Relaxed structures: Pmmn Ag3Sn(100) on P63/mmc Ru(10-10)

3 cells of Ag3Sn(100) on 8 of Ru(10-10), with [001] along [1-21-3]; the film is strained by +3.8% and −4.9% in the plane and +0.9% along its normal. The learned potential PET-MAD placed the film on the substrate, for up to three pairs of terminations. DFT then relaxed up to 6 Å on each side of the interface, with the rest of the substrate held and the rest of the film rigid, and the same atoms of each slab alone.

The interface (45 Ag, 80 Ru and 15 Sn atoms), relaxed in r2SCAN+rVV10:
140
Lattice="2.6992 4.2669 0 -16.195 8.5338 0 0 0 35.84" pbc="T T F"
Ru -5.397 3.196 6.969
Ru -2.698 3.196 6.969
Ru 0.001 3.196 6.969
Ru -13.495 7.463 6.969
Ru -10.796 7.463 6.969
Ru -8.097 7.463 6.969
Ru -5.397 7.463 6.969
Ru -13.495 11.73 6.969
Ru -1.348 1.063 7.63
Ru -9.445 5.33 7.63
Ru -6.746 5.33 7.63
Ru -4.047 5.33 7.63
Ru -1.348 5.33 7.63
Ru -14.843 9.597 7.63
Ru -12.144 9.597 7.63
Ru -9.445 9.597 7.63
Ru -4.049 3.199 9.154
Ru -1.35 3.199 9.154
Ru 1.349 3.199 9.154
Ru -12.147 7.466 9.154
Ru -9.448 7.466 9.154
Ru -6.749 7.466 9.154
Ru -4.05 7.466 9.154
Ru -12.147 11.732 9.154
Ru 0 1.065 9.924
Ru -8.098 5.331 9.924
Ru -5.399 5.332 9.924
Ru -2.699 5.331 9.924
Ru 0 5.332 9.924
Ru -13.496 9.598 9.924
Ru -10.797 9.598 9.924
Ru -8.098 9.598 9.924
Ru -5.399 3.2 11.508
Ru -2.7 3.2 11.508
Ru -0.001 3.2 11.508
Ru -13.497 7.466 11.508
Ru -10.797 7.466 11.508
Ru -8.098 7.466 11.508
Ru -5.399 7.466 11.508
Ru -13.497 11.733 11.508
Ru -1.348 1.067 12.267
Ru -9.447 5.332 12.264
Ru -6.751 5.331 12.267
Ru -4.045 5.332 12.268
Ru -1.355 5.333 12.27
Ru -14.847 9.602 12.265
Ru -12.146 9.599 12.269
Ru -9.45 9.601 12.271
Ru 1.347 3.203 13.849
Ru -6.747 7.463 13.848
Ru -12.143 11.732 13.85
Ru -4.05 3.197 13.861
Ru -1.349 3.201 13.858
Ru -12.146 7.466 13.863
Ru -9.45 7.468 13.851
Ru -4.051 7.463 13.857
Ru 0.002 1.069 14.625
Ru -8.103 5.33 14.62
Ru -5.399 5.331 14.583
Ru -2.7 5.331 14.642
Ru 0.001 5.332 14.588
Ru -13.492 9.601 14.605
Ru -10.798 9.601 14.621
Ru -8.099 9.598 14.608
Ru -5.406 3.23 16.126
Ru -2.693 3.162 16.13
Ru -0.003 3.221 16.13
Ru -5.398 7.442 16.124
Ru -13.501 7.487 16.129
Ru -10.792 7.452 16.135
Ru -8.092 7.469 16.099
Ru -13.502 11.729 16.095
Ru -1.358 1.061 16.88
Ru -6.74 5.33 16.864
Ru -4.069 5.316 16.899
Ru -1.34 5.34 16.897
Ru -9.451 5.352 16.893
Ru -14.842 9.582 16.893
Ru -12.142 9.591 16.891
Ru -9.449 9.617 16.879
Sn -8.111 8.095 18.793
Sn -13.501 11.128 18.787
Ag -5.438 3.879 18.949
Ag -0.028 3.861 18.941
Ag -5.384 6.829 18.923
Ag -13.471 8.084 18.941
Ag -2.703 2.501 18.954
Ag -10.854 6.8 18.964
Sn -2.718 5.327 19.197
Ag -0.014 1.09 19.296
Ag -8.05 5.329 19.289
Ag -10.767 9.571 19.301
Ag 1.697 3.828 21.445
Ag -3.722 3.857 21.442
Ag -0.893 5.321 21.432
Ag -3.676 6.766 21.444
Ag -6.408 8.138 21.437
Ag -11.845 11.042 21.429
Sn -1.029 2.476 21.495
Sn -6.346 5.31 21.499
Ag -9.152 6.762 21.455
Sn -11.862 8.108 21.463
Ag -14.442 9.549 21.471
Ag -8.966 9.569 21.456
Ag -0.058 1.063 23.873
Ag -2.76 2.464 23.875
Ag -5.456 3.907 23.873
Ag 0.007 3.909 23.874
Ag -8.158 5.309 23.875
Sn -2.7 5.327 23.873
Ag -10.854 6.752 23.873
Ag -5.391 6.753 23.874
Ag -13.556 8.153 23.875
Sn -8.099 8.172 23.873
Ag -10.789 9.598 23.874
Sn -13.497 11.016 23.873
Sn -1.035 2.47 26.273
Ag -3.691 3.925 26.284
Ag 1.763 3.878 26.288
Sn -6.434 5.315 26.273
Ag -1.025 5.346 26.307
Ag -3.636 6.723 26.288
Ag -9.089 6.769 26.284
Sn -11.832 8.16 26.273
Ag -6.423 8.191 26.307
Ag -14.487 9.614 26.284
Ag -9.034 9.568 26.288
Ag -11.821 11.036 26.307
Ag -0.003 1.069 28.632
Ag -5.402 3.914 28.632
Ag 0.035 3.94 28.645
Ag -10.8 6.758 28.632
Ag -5.363 6.785 28.645
Ag -10.762 9.629 28.645
Ag -2.737 2.528 28.663
Ag -8.135 5.372 28.663
Ag -13.534 8.217 28.663
Sn -2.675 5.367 28.926
Sn -8.073 8.212 28.926
Sn -13.471 11.057 28.926

The strained slab of Pmmn Ag3Sn(100) alone (45 Ag and 15 Sn atoms), relaxed in r2SCAN+rVV10:
60
Lattice="2.6992 4.2669 0 -16.195 8.5338 0 0 0 24" pbc="T T F"
Sn -2.692 5.336 7.05
Sn -8.091 8.18 7.05
Sn -13.489 11.025 7.05
Ag 0.009 1.048 7.207
Ag -2.744 2.498 7.183
Ag -5.389 3.892 7.207
Ag 0.043 3.919 7.222
Ag -8.144 5.341 7.183
Ag -10.788 6.737 7.207
Ag -5.356 6.763 7.222
Ag -13.541 8.186 7.183
Ag -10.755 9.608 7.222
Sn -1.019 2.428 9.571
Ag -3.68 3.884 9.595
Ag 1.766 3.854 9.592
Sn -6.417 5.273 9.571
Ag -1.014 5.319 9.571
Ag -9.078 6.729 9.595
Ag -3.633 6.698 9.592
Sn -11.816 8.117 9.571
Ag -6.413 8.163 9.571
Ag -9.031 9.543 9.592
Ag -14.476 9.573 9.595
Ag -11.811 11.008 9.571
Ag -0.056 1.043 11.999
Ag -2.758 2.445 12
Ag -5.454 3.888 11.999
Ag 0.009 3.89 12
Ag -8.156 5.289 12
Sn -2.698 5.308 11.999
Ag -10.852 6.733 11.999
Ag -5.389 6.734 12
Ag -13.554 8.134 12
Sn -8.097 8.152 11.999
Ag -10.787 9.579 12
Sn -13.495 10.997 11.999
Sn -1.033 2.451 14.398
Ag -3.688 3.905 14.41
Ag 1.765 3.859 14.413
Sn -6.432 5.296 14.398
Ag -1.023 5.327 14.433
Ag -9.087 6.75 14.41
Ag -3.634 6.704 14.413
Sn -11.83 8.14 14.398
Ag -6.421 8.172 14.433
Ag -9.032 9.549 14.413
Ag -14.485 9.595 14.41
Ag -11.819 11.016 14.433
Ag -0.001 1.05 16.757
Ag -2.735 2.508 16.788
Ag -5.399 3.894 16.757
Ag 0.037 3.921 16.77
Ag -8.133 5.353 16.788
Ag -10.798 6.739 16.757
Ag -5.361 6.766 16.77
Ag -13.532 8.198 16.788
Ag -10.76 9.61 16.77
Sn -2.673 5.348 17.051
Sn -8.071 8.193 17.051
Sn -13.469 11.037 17.051
